Relaxed crystal structures

Cu2CdSnSe4 (I-42m), relaxed in PBE:
{"group": "I-42m", "cell": {"a": 5.915, "c": 11.604}, "sites": [["Cu", "4d", 0, 0.5, 0.25], ["Cd", "2a", 0, 0, 0], ["Sn", "2b", 0, 0, 0.5], ["Se", "8i", 0.2451, 0.2451, 0.3588]]}

CuFeSe2 (P-42m), relaxed in PBE:
{"group": "P-42m", "cell": {"a": 5.58, "c": 5.505}, "sites": [["Cu", "2e", 0.5, 0, 0], ["Fe", "1a", 0, 0, 0], ["Fe", "1c", 0, 0, 0.5], ["Se", "4n", 0.2455, 0.2455, 0.2579]]}

Y4Cu3O4Se4 (P-42m), relaxed in PBE:
{"group": "P-42m", "cell": {"a": 5.483, "c": 8.738}, "sites": [["Y", "4n", 0.2513, 0.2513, 0.1283], ["Cu", "1b", 0.5, 0.5, 0.5], ["Cu", "2f", 0.5, 0, 0.5], ["O", "1a", 0, 0, 0], ["O", "1d", 0.5, 0.5, 0], ["O", "2e", 0.5, 0, 0], ["Se", "4n", 0.2464, 0.2464, 0.6747]]}

GdCuOSe (P4/nmm), relaxed in PBE:
{"group": "P4/nmm", "origin": 2, "cell": {"a": 3.934, "c": 8.793}, "sites": [["Gd", "2c", 0.25, 0.25, 0.1318], ["Cu", "2b", 0.75, 0.25, 0.5], ["O", "2a", 0.75, 0.25, 0], ["Se", "2c", 0.25, 0.25, 0.6793]]}

Y2CuO2Se2 (P-4m2), relaxed in PBE:
{"group": "P-4m2", "cell": {"a": 3.862, "c": 8.603}, "sites": [["Y", "2g", 0, 0.5, 0.369], ["Cu", "1a", 0, 0, 0], ["O", "1c", 0.5, 0.5, 0.5], ["O", "1d", 0, 0, 0.5], ["Se", "2g", 0, 0.5, 0.8326]]}

CuZr4Se4 (P-43m), relaxed in PBE:
{"group": "P-43m", "cell": {"a": 5.676}, "sites": [["Cu", "1a", 0, 0, 0], ["Zr", "4e", 0.703, 0.703, 0.703], ["Se", "4e", 0.2373, 0.2373, 0.2373]]}

ZrSe (Fm-3m), no spin, relaxed in PBE:
{"group": "Fm-3m", "cell": {"a": 5.484}, "sites": [["Zr", "4a", 0, 0, 0], ["Se", "4b", 0.5, 0.5, 0.5]]}
